Relaxed structures: Ta3In2Se6

In Ta3In2Se6, every Se atom was replaced by S or Te. Each began in the structure of Ta3In2Se6, and the atoms and the lattice relaxed within its symmetry.

Ta3In2Se6 (R32), relaxed in r2SCAN:
{"group": "R32", "cell": {"a": 6.04, "c": 24.943}, "sites": [["In", "6c", 0, 0, 0.1682], ["Se", "18f", 0.0006, 0.3317, 0.6006], ["Ta", "3a", 0, 0, 0], ["Ta", "6c", 0, 0, 0.333]]}

Ta3In2Se6 (R32), relaxed in HSE06 (doubtful: this method may have relaxed the cell to another structure than the given one):
{"group": "R32", "cell": {"a": 6.012, "c": 25.801}, "sites": [["In", "6c", 0, 0, 0.1487], ["Se", "18f", 0.0008, 0.3366, 0.0638], ["Ta", "3a", 0, 0, 0], ["Ta", "6c", 0, 0, 0.3331]]}

Ta3In2S6 (R32), relaxed in PBEsol:
{"group": "R32", "cell": {"a": 5.734, "c": 23.657}, "sites": [["In", "6c", 0, 0, 0.1639], ["S", "18f", 0.0002, 0.3321, 0.399], ["Ta", "3a", 0, 0, 0], ["Ta", "6c", 0, 0, 0.3332]]}

Ta3In2S6 (R32), relaxed in r2SCAN (doubtful: this method may have relaxed the cell to another structure than the given one):
{"group": "R32", "cell": {"a": 5.794, "c": 25.519}, "sites": [["In", "6c", 0, 0, 0.1417], ["S", "18f", 0.0007, 0.3356, 0.0608], ["Ta", "3a", 0, 0, 0], ["Ta", "6c", 0, 0, 0.3332]]}

Ta3In2S6 (R32), relaxed in HSE06 (doubtful: it relaxed to a cell whose proportions differ from the given one's by over 8%):
{"group": "R32", "cell": {"a": 5.777, "c": 26.017}, "sites": [["In", "6c", 0, 0, 0.1385], ["S", "18f", 0.0004, 0.3356, 0.0594], ["Ta", "3a", 0, 0, 0], ["Ta", "6c", 0, 0, 0.3332]]}

Ta3In2Te6 (R32), relaxed in r2SCAN:
{"group": "R32", "cell": {"a": 6.479, "c": 26.246}, "sites": [["In", "6c", 0, 0, 0.1666], ["Ta", "3a", 0, 0, 0], ["Ta", "6c", 0, 0, 0.3331], ["Te", "18f", 0.0002, 0.3318, 0.5988]]}

Ta3In2Te6 (R32), relaxed in HSE06:
{"group": "R32", "cell": {"a": 6.427, "c": 26.35}, "sites": [["In", "6c", 0, 0, 0.1663], ["Ta", "3a", 0, 0, 0], ["Ta", "6c", 0, 0, 0.3331], ["Te", "18f", 0.0002, 0.3319, 0.5991]]}

Ta3In2Te6 (R32), held on the lattice of Ta3In2Se6, relaxed in PBEsol:
{"group": "R32", "cell": {"a": 5.955, "c": 24.612}, "sites": [["In", "6c", 0, 0, 0.1668], ["Ta", "3a", 0, 0, 0], ["Ta", "6c", 0, 0, 0.3327], ["Te", "18f", 0.0007, 0.328, 0.5914]]}

Ta3In2Te6 (R32), held on the lattice of Ta3In2Se6, relaxed in r2SCAN (doubtful: a control may not isolate what it is meant to, or may not be quite as described):
{"group": "R32", "cell": {"a": 6.037, "c": 25.773}, "sites": [["In", "6c", 0, 0, 0.1667], ["Ta", "3a", 0, 0, 0], ["Ta", "6c", 0, 0, 0.3325], ["Te", "18f", 0.0008, 0.3294, 0.5945]]}

Ta3In2Te6 (R32), held on the lattice of Ta3In2Se6, relaxed in HSE06 (doubtful: a control may not isolate what it is meant to, or may not be quite as described):
{"group": "R32", "cell": {"a": 6.014, "c": 24.965}, "sites": [["In", "6c", 0, 0, 0.1667], ["Ta", "3a", 0, 0, 0], ["Ta", "6c", 0, 0, 0.3329], ["Te", "18f", 0.0006, 0.3292, 0.5929]]}
